Relaxed surfaces of W3Si4Al2 (C2)

Miller indices refer to the conventional cell with roughly a = 4.7 Å, b = 8.1 Å, c = 6.6 Å, beta = 90.1°. A slab's termination, or an adsorbate's site, needn't be the most stable one. Unless it was free, the lattice is the bulk crystal's, which may come from another functional.

A (001) slab (4 Al, 8 Si and 6 W atoms), relaxed in r2SCAN:
18
Lattice="4.6846 0 0 2.3423 4.0758 0 0 0 25.7201" pbc="T T F"
Al 1.096 0.756 7.23
Si 5.827 3.451 7.31
W 3.423 2.107 7.611
Si 2.282 1.22 9.581
Si 4.674 2.77 9.584
W 2.315 4.013 9.58
W 5.826 2.051 11.705
Al 3.451 0.668 11.803
Si 3.513 3.376 11.754
Al 1.174 0.668 13.917
W 3.483 2.051 14.015
Si 5.796 3.376 13.966
Si 2.343 1.22 16.139
Si 4.636 2.77 16.136
W 2.311 4.013 16.141
W 5.887 2.107 18.109
Si 3.483 3.451 18.41
Al 3.529 0.756 18.49

A (13-1) slab (10 Al, 20 Si and 15 W atoms), relaxed in r2SCAN with the first 12 atoms held:
45
Lattice="8.0383 0 0 -3.9605 7.0257 0 0 0 24.4236" pbc="T T F"
Si 5.437 4.595 10.414
Al -0.142 3.157 11.796
Si 1.221 5.556 11.844
W 6.473 0.868 11.866
W 1.682 1.334 12.198
Al 2.978 3.759 12.225
Si 4.334 6.037 12.187
Si 5.437 3.109 12.501
Si 4.078 0.677 12.627
W -1.242 5.41 12.558
Al 2.576 6.265 14.01
Si -0.138 1.637 14.057
Al -1.381 4.075 7.255
Si -0.121 6.427 7.526
W 5.214 1.663 7.63
Al 1.518 4.299 7.617
Si 3.054 6.808 7.724
W 0.154 2.03 7.885
Si 2.668 1.527 8.022
Si 4.187 3.916 7.988
W -2.576 6.245 8.238
Al 5.219 0.035 9.619
Si 6.556 2.455 9.692
W -0.175 4.786 9.683
Si 1.587 2.878 9.932
W 3.032 5.149 9.9
Al 0.24 0.616 10.053
Si 2.721 0.027 10.251
W 4.079 2.327 10.303
W 1.17 3.983 14.12
Al -2.38 6.836 14.408
Si 2.919 2.077 14.472
W 4.32 4.385 14.477
Si 0.105 6.241 14.616
W 5.415 1.523 14.736
Si -1.283 3.804 14.775
W 7.838 0.108 16.242
Si 2.55 4.819 16.316
W 3.034 0.36 16.507
Al 1.324 2.37 16.559
Si -2.457 5.321 16.65
W 0.051 4.711 16.669
Al 4.224 2.723 16.831
Si -1.193 2.397 16.86
Si 5.458 0.01 16.955

A (20-1) slab (10 Al, 20 Si and 15 W atoms), relaxed in r2SCAN:
45
Lattice="8.0536 0 0 3.9282 7.0306 0 0 0 24.3538" pbc="T T F"
Al 10.928 5.705 7.417
Si 4.168 3.234 7.481
W 5.621 0.996 7.639
Si 8.031 1.617 7.688
Si 5.379 6.012 7.668
Al 3.041 0.991 7.868
W 6.669 3.819 7.9
Si 8.461 5.694 7.957
W 9.724 3.373 8.206
Si 6.971 0.165 9.602
W 4.244 4.842 9.63
Al 5.545 2.521 9.772
W 1.395 0.778 9.916
Si 6.698 5.412 9.919
Si 7.987 3.192 10.017
Al 9.765 4.998 10.241
W 4.426 0.245 10.302
Si 3.091 2.622 10.32
W 7.008 1.72 11.823
Si 5.56 4.077 11.826
Al 4.174 6.413 11.864
Si 2.69 0.058 12.177
Si 1.392 2.271 12.177
W 7.996 4.74 12.177
Al 4.473 1.862 12.49
W 3.062 4.13 12.531
Si 9.764 6.543 12.528
Si 8.31 0.959 14.034
Al 6.909 3.322 14.112
W 5.608 5.665 14.051
Si 9.352 3.993 14.336
W 2.693 1.54 14.438
Si 8.043 6.202 14.435
Al 11.129 5.797 14.582
W 5.809 1.035 14.724
Si 4.437 3.404 14.752
W 8.347 2.565 16.147
Si 6.937 4.799 16.396
Al 1.705 0.207 16.486
W 9.448 5.449 16.454
Si 4.235 0.615 16.686
Si 2.652 3.187 16.666
W 4.37 4.988 16.715
Si 7.25 0.317 16.873
Al 5.724 2.651 16.936

A (131) slab (10 Al, 20 Si and 15 W atoms), relaxed in r2SCAN with the first 14 atoms held:
45
Lattice="8.0536 0 0 -3.9645 7.0191 0 0 0 24.3982" pbc="T T F"
Si 1.671 2.178 10.395
Al 3.016 4.586 10.374
W -3.588 6.86 10.376
Si 4.097 0.744 11.792
W -1.195 5.444 11.849
Si 5.538 3.128 11.918
Si 7.283 1.309 12.218
Al 0.604 3.577 12.23
W 1.907 5.998 12.27
Al 1.666 0.684 12.585
W 3.114 2.957 12.588
Si 4.409 5.294 12.606
Si -1.218 3.861 14.003
W 5.507 1.541 14.06
Si 2.685 1.549 7.474
Si 4.231 3.976 7.578
Al -0.757 4.274 7.625
Si 5.656 1.895 7.729
W -2.544 6.243 7.758
W 0.417 6.714 7.915
Al 0.199 1.506 7.976
Si 2.974 6.062 8.01
W 1.762 3.771 8.236
Si -2.548 4.604 9.638
W 4.11 2.317 9.683
Si 2.82 0.011 9.779
Al 5.911 0.412 9.97
W -0.816 2.815 10.032
Si 0.561 5.173 10.012
Si 0.261 6.252 14.178
Si 1.989 4.386 14.424
Al 3.302 6.662 14.483
W 0.514 2.073 14.552
Al 4.422 3.817 14.715
Si 3.036 1.416 14.842
W -2.198 6.073 14.764
W 0.187 4.664 16.149
Si -1.154 2.354 16.354
Si 1.501 6.898 16.415
W 3.303 5.056 16.597
Si 0.492 0.248 16.675
W 4.519 2.229 16.787
Al 1.912 2.737 16.911
Si -2.229 4.546 16.956
Al -0.949 7.014 17.053
